Relaxed point defects in Al2HfO5 (Cmcm)

Each is one defect in a periodic cell, named by the atoms that it adds and removes. Nearby atoms may have rearranged, and its site needn't be the most stable one. Unless it was free, the lattice is the bulk crystal's, which may come from another functional.

One interstitial Cl atom (Al20ClHf10O50, charge -1), loosely relaxed in r2SCAN:
81
Lattice="0 -9.5151 0 0 0 10.2164 -9.086 -4.7576 0" pbc="T T T"
Al -3.57 -8.24 0.386
Al -7.355 -8.193 0.522
Al -0.005 -8.206 0.462
O -5.393 -7.685 0.532
Al -5.47 -3.456 0.538
Al -1.852 -3.441 0.465
O -7.305 -12.444 0.635
O -1.795 -7.65 0.648
O -3.641 -2.928 0.609
O -0.089 -2.897 0.615
O -3.289 -9.916 1.026
O -7.688 -9.915 1.103
O -5.419 -5.178 1.132
O -0.041 -0.354 1.147
O -1.845 -5.112 1.164
O -7.313 -7.337 2.346
O -5.464 -12.274 2.514
Hf -3.675 -11.222 2.518
Cl -5.464 -9.513 2.496
Hf -5.46 -6.599 2.515
Hf -0.039 -1.753 2.545
O -9.079 -12.132 2.64
Hf -7.253 -11.221 2.58
Hf -1.791 -6.512 2.579
O -1.846 -2.607 2.605
O -3.605 -7.354 2.669
O -5.496 -5.172 3.912
O -3.303 -9.906 3.996
O -9.06 -5.128 3.954
O -1.819 -5.119 3.963
O -7.576 -9.907 4.075
O -7.246 -12.448 4.482
O -9.079 -7.657 4.477
O -5.521 -7.693 4.506
O -1.798 -7.66 4.511
O -3.658 -2.93 4.455
Al -9.07 -12.939 4.583
Al -3.602 -8.199 4.583
Al -5.454 -3.462 4.556
Al -1.84 -3.427 4.586
Al -7.321 -8.248 4.745
Al -5.481 -6.044 5.541
Al -3.614 -10.799 5.57
Al -1.818 -6.061 5.616
Al -0.005 -1.288 5.596
O -5.44 -11.285 5.726
Al -7.291 -10.831 5.655
O -3.681 -6.548 5.717
O -9.084 -11.327 5.776
O -7.277 -6.559 5.793
O -1.821 -1.817 5.776
O -9.083 -13.884 6.245
O -3.704 -9.11 6.234
O -5.455 -4.359 6.228
O -1.835 -4.362 6.244
O -7.236 -9.134 6.35
O -1.839 -6.899 7.52
O -7.27 -11.654 7.61
Hf -3.662 -7.696 7.613
Hf -0.021 -7.722 7.629
Hf -1.819 -2.965 7.645
O 0.001 -2.135 7.635
Hf -7.262 -7.695 7.716
Hf -5.46 -2.976 7.653
O -3.653 -2.136 7.702
O -5.461 -6.835 7.754
O -3.645 -9.128 8.981
O -0.024 -9.127 9.048
O -1.813 -4.372 9.05
O -7.258 -9.111 9.091
O -5.476 -4.352 9.072
O -3.573 -6.553 9.526
O -0.04 -6.576 9.494
O -1.818 -1.811 9.492
O -5.487 -11.287 9.609
O -7.31 -6.553 9.604
Al -7.331 -10.8 9.744
Al -3.615 -10.825 9.655
Al -5.436 -6.069 9.692
Al -0.038 -1.286 9.736
Al -1.811 -6.024 9.767

One interstitial Cl atom (Al20ClHf10O50, charge +1), loosely relaxed in r2SCAN:
81
Lattice="0 -9.5151 0 0 0 10.2164 -9.086 -4.7576 0" pbc="T T T"
Al -9.079 -12.989 0.363
Al -3.623 -8.183 0.524
Al -7.219 -8.081 0.482
O -9.079 -7.579 0.496
Al -5.476 -3.432 0.519
Al -1.875 -3.312 0.475
O -5.419 -7.673 0.615
O -1.743 -7.629 0.645
O -3.687 -2.912 0.601
O -7.333 -12.399 0.677
O -9.084 -5.102 1.101
O -7.167 -9.857 1.242
O -3.641 -9.881 1.165
O -5.457 -5.122 1.178
O -1.943 -5.084 1.242
Cl -0.052 -5.076 1.516
O -1.816 -2.585 2.348
O -7.275 -7.357 2.391
O -5.452 -12.172 2.524
Hf -3.641 -11.297 2.549
O -3.635 -7.411 2.482
Hf 0 -1.753 2.486
Hf -5.449 -6.545 2.56
Hf -7.29 -11.438 2.677
Hf -1.797 -6.687 2.662
O 0 -7.576 2.839
O -7.253 -9.964 3.996
O -3.631 -9.929 3.975
O -5.446 -5.177 3.985
O -1.845 -5.205 3.982
O -0.008 -0.451 3.954
O -3.582 -2.985 4.437
O -0.01 -3.005 4.413
O -7.211 -12.52 4.526
O -1.887 -7.764 4.503
O -5.487 -7.744 4.451
Al -0.006 -8.268 4.599
Al -7.291 -8.284 4.675
Al -3.684 -8.264 4.673
Al -5.396 -3.5 4.661
Al -1.8 -3.531 4.685
Al -3.612 -10.849 5.607
Al -5.469 -6.097 5.625
Al -1.847 -6.102 5.622
Al -0.005 -1.339 5.567
O -5.401 -11.364 5.737
Al -7.243 -10.874 5.655
O -0.023 -6.614 5.718
O -7.299 -6.618 5.75
O -3.659 -6.608 5.753
O -1.799 -1.865 5.765
O -0.015 -9.172 6.234
O -7.284 -9.171 6.304
O -3.651 -9.17 6.295
O -5.414 -4.41 6.29
O -1.814 -4.418 6.309
Hf -9.08 -12.488 7.584
O -7.255 -11.656 7.557
O -5.456 -6.9 7.612
Hf -7.269 -7.735 7.68
Hf -3.656 -7.747 7.666
O -1.832 -6.886 7.68
Hf -5.443 -2.989 7.661
Hf -1.818 -2.973 7.685
O -3.635 -2.139 7.664
O 0 -2.138 7.722
O -9.074 -13.886 8.989
O -7.27 -9.105 9.127
O -3.641 -9.099 9.094
O -1.807 -4.351 9.13
O -5.47 -4.345 9.094
O -9.059 -11.33 9.449
O -7.216 -6.52 9.542
O -1.866 -1.759 9.547
O -5.497 -11.301 9.568
O -3.62 -6.54 9.573
Al -1.822 -6.082 9.607
Al -9.082 -6.045 9.649
Al -7.262 -10.801 9.705
Al -3.672 -10.784 9.729
Al -5.427 -6.022 9.751

One interstitial Cl atom (Al20ClHf10O50, charge +3), loosely relaxed in r2SCAN:
81
Lattice="0 -9.5151 0 0 0 10.2164 -9.086 -4.7576 0" pbc="T T T"
Al -7.268 -8.179 0.361
Al -0.004 -8.012 0.447
Al -5.448 -3.255 0.448
O -7.269 -12.353 0.482
Al -3.607 -8.178 0.503
Al -1.845 -3.42 0.505
O -1.814 -7.694 0.612
O -9.04 -7.542 0.625
O -5.497 -7.542 0.625
O -3.637 -2.936 0.611
O -7.268 -9.828 1.058
O -3.635 -9.873 1.169
O -1.815 -5.115 1.169
O -8.569 -4.966 1.369
O -5.97 -4.966 1.371
O -9.063 -12.065 2.342
O -5.472 -12.068 2.34
Cl -7.27 -4.706 2.274
O -3.608 -7.416 2.439
O -1.843 -2.659 2.434
Hf -7.264 -11.202 2.458
Hf -3.653 -11.289 2.552
Hf -1.803 -6.533 2.551
O -7.268 -7.563 2.703
Hf -5.432 -6.752 2.657
Hf -0.018 -1.994 2.657
O -7.267 -9.945 3.939
O -5.404 -5.2 3.94
O -0.047 -0.442 3.94
O -3.634 -9.945 3.989
O -1.815 -5.187 3.988
O -7.268 -12.53 4.416
O -1.769 -7.753 4.444
O -3.68 -2.995 4.444
O -5.392 -7.782 4.452
O -0.059 -3.024 4.451
Al -7.268 -8.269 4.575
Al -9.076 -13.034 4.71
Al -3.559 -8.292 4.687
Al -5.46 -3.519 4.71
Al -1.892 -3.536 4.689
Al -7.268 -10.871 5.543
Al -3.653 -10.884 5.631
Al -5.418 -6.116 5.61
Al -1.796 -6.126 5.629
Al -0.032 -1.356 5.61
O -7.268 -6.635 5.676
O -3.622 -6.638 5.726
O -1.827 -1.88 5.726
O -9.044 -11.403 5.767
O -5.491 -11.404 5.767
O -7.269 -9.189 6.209
O -9.066 -13.965 6.306
O -3.608 -9.198 6.294
O -5.47 -4.451 6.306
O -1.841 -4.441 6.295
Hf -7.266 -7.769 7.55
O -5.432 -6.905 7.644
O -1.797 -6.93 7.569
O -3.654 -2.172 7.569
O -0.018 -2.146 7.644
Hf -9.081 -12.528 7.69
Hf -3.587 -7.778 7.651
Hf -5.454 -3.013 7.69
Hf -1.867 -3.02 7.651
O -7.268 -11.689 7.763
O -7.27 -9.104 8.984
O -3.636 -9.106 9.091
O -1.816 -4.348 9.091
O -0.051 -9.145 9.198
O -5.401 -4.388 9.2
O -7.269 -6.55 9.427
Al -9.084 -6.155 9.422
Al -5.452 -6.156 9.419
O -5.402 -11.269 9.513
O -3.633 -6.549 9.547
O -0.05 -6.511 9.512
O -1.817 -1.791 9.547
Al -7.269 -10.79 9.603
Al -3.612 -10.775 9.747
Al -1.84 -6.016 9.748

One interstitial Cl atom (Al20ClHf10O50, atomic moments summing to 0.9 μB), loosely relaxed in r2SCAN:
81
Lattice="0 -9.5151 0 0 0 10.2164 -9.086 -4.7576 0" pbc="T T T"
Al -3.569 -8.249 0.36
Al -1.826 -3.453 0.432
Al -0.01 -8.203 0.475
Al -7.318 -8.143 0.51
O -5.385 -7.693 0.543
Al -5.475 -3.461 0.515
O -7.3 -12.433 0.65
O -1.809 -7.658 0.648
O -3.63 -2.952 0.609
O -0.065 -2.916 0.617
O -3.323 -9.931 1.021
O -5.416 -5.17 1.12
O -0.035 -0.36 1.149
O -7.471 -9.878 1.165
O -1.824 -5.115 1.152
O -7.297 -7.325 2.343
O -5.463 -12.296 2.512
Hf -3.655 -11.317 2.458
Cl -5.464 -9.516 2.515
Hf -5.459 -6.555 2.523
Hf -0.027 -1.754 2.547
Hf -7.267 -11.316 2.634
O -0.007 -7.385 2.618
Hf -1.807 -6.51 2.573
O -1.833 -2.612 2.618
O -3.623 -7.335 2.709
O -3.493 -9.87 3.921
O -5.503 -5.158 3.93
O -9.075 -5.127 3.96
O -1.82 -5.121 3.959
O -7.563 -9.923 4.072
O -3.662 -2.915 4.44
O -7.257 -12.464 4.482
O -9.077 -7.66 4.48
O -5.538 -7.692 4.508
O -1.807 -7.675 4.507
Al -0.007 -8.194 4.613
Al -3.629 -8.145 4.584
Al -5.451 -3.463 4.584
Al -1.835 -3.424 4.579
Al -7.33 -8.252 4.748
Al -3.648 -10.796 5.563
Al -1.818 -6.054 5.614
Al -5.494 -6.042 5.559
Al -0.009 -1.284 5.602
O -5.456 -11.292 5.726
Al -7.302 -10.825 5.669
O -3.684 -6.541 5.717
O -1.843 -1.79 5.738
O -7.285 -6.556 5.804
O -0.002 -6.576 5.779
O -3.68 -9.105 6.204
O -5.451 -4.357 6.24
O -1.832 -4.351 6.232
O -0.001 -9.122 6.261
O -7.246 -9.135 6.354
O -1.831 -6.884 7.545
O -7.272 -11.638 7.642
Hf -3.651 -7.699 7.602
Hf -0.019 -7.72 7.647
Hf -1.822 -2.964 7.632
O -0.011 -2.121 7.637
Hf -7.275 -7.694 7.714
O -5.459 -6.851 7.744
Hf -5.462 -2.975 7.654
O -3.653 -2.126 7.695
O -3.639 -9.137 8.965
O -1.816 -4.377 9.029
O -7.28 -9.104 9.107
O -0.029 -9.116 9.059
O -5.475 -4.352 9.064
O -3.579 -6.562 9.52
O -0.019 -6.554 9.544
O -1.813 -1.826 9.503
O -5.469 -11.295 9.609
Al -3.607 -10.829 9.635
O -7.297 -6.543 9.599
Al -7.291 -10.802 9.732
Al -5.426 -6.068 9.68
Al -0.033 -1.283 9.73
Al -1.812 -6.029 9.752

One interstitial Cl atom (Al20ClHf10O50, charge +2, atomic moments summing to 0.8 μB), loosely relaxed in r2SCAN:
81
Lattice="0 -9.5151 0 0 0 10.2164 -9.086 -4.7576 0" pbc="T T T"
O -7.269 -12.372 0.45
Al -7.268 -8.225 0.366
Al -0.056 -8.027 0.433
Al -5.396 -3.272 0.433
Al -3.639 -8.173 0.534
Al -1.812 -3.414 0.536
O -1.847 -7.673 0.61
O -3.605 -2.916 0.609
O -9.021 -7.618 0.655
O -5.515 -7.619 0.656
O -7.268 -9.871 1.064
O -3.629 -9.868 1.196
O -1.823 -5.111 1.197
O -9.021 -5.043 1.235
O -5.514 -5.043 1.236
Cl -7.273 -4.96 1.737
O -9.079 -12.097 2.33
O -5.459 -12.092 2.327
Hf -7.275 -11.26 2.459
O -3.619 -7.408 2.464
O -1.829 -2.649 2.455
Hf -3.635 -11.296 2.57
Hf -1.806 -6.539 2.571
Hf -9.074 -6.744 2.666
Hf -5.465 -6.742 2.665
O -7.268 -7.614 2.803
O -7.266 -9.969 3.934
O -5.436 -5.217 3.948
O -0.013 -0.459 3.948
O -3.628 -9.942 4.006
O -1.823 -5.184 4.006
O -7.267 -12.536 4.372
O -1.771 -7.754 4.448
O -3.678 -2.997 4.447
O -5.386 -7.782 4.486
O -0.066 -3.026 4.484
Al -7.268 -8.284 4.588
Al -9.055 -13.045 4.667
Al -3.57 -8.283 4.702
Al -5.479 -3.531 4.669
Al -1.881 -3.526 4.703
Al -7.268 -10.854 5.537
Al -3.652 -10.875 5.649
Al -5.428 -6.106 5.613
Al -1.797 -6.118 5.649
Al -0.024 -1.348 5.612
O -9.037 -11.389 5.746
O -5.498 -11.389 5.746
O -7.27 -6.63 5.701
O -3.625 -6.62 5.74
O -1.825 -1.863 5.741
O -7.267 -9.174 6.227
O -9.054 -13.943 6.281
O -3.621 -9.181 6.315
O -5.483 -4.429 6.283
O -1.83 -4.423 6.315
O -1.815 -6.914 7.544
O -3.635 -2.157 7.546
Hf -7.269 -7.735 7.581
Hf -3.613 -7.751 7.673
Hf -0.002 -7.736 7.66
O -5.443 -6.877 7.682
Hf -5.449 -2.979 7.661
Hf -1.836 -2.994 7.675
O -0.008 -2.12 7.685
O -7.268 -11.652 7.767
O -7.268 -9.111 8.985
O -3.631 -9.091 9.112
O -0.043 -9.101 9.115
O -5.409 -4.344 9.114
O -1.823 -4.333 9.114
O -5.38 -11.258 9.517
O -7.268 -6.524 9.492
O -0.071 -6.501 9.516
Al -7.269 -10.806 9.596
O -3.651 -6.524 9.579
Al -5.45 -6.081 9.565
O -1.801 -1.766 9.58
Al -0.001 -1.324 9.562
Al -3.599 -10.758 9.779
Al -1.853 -6 9.781
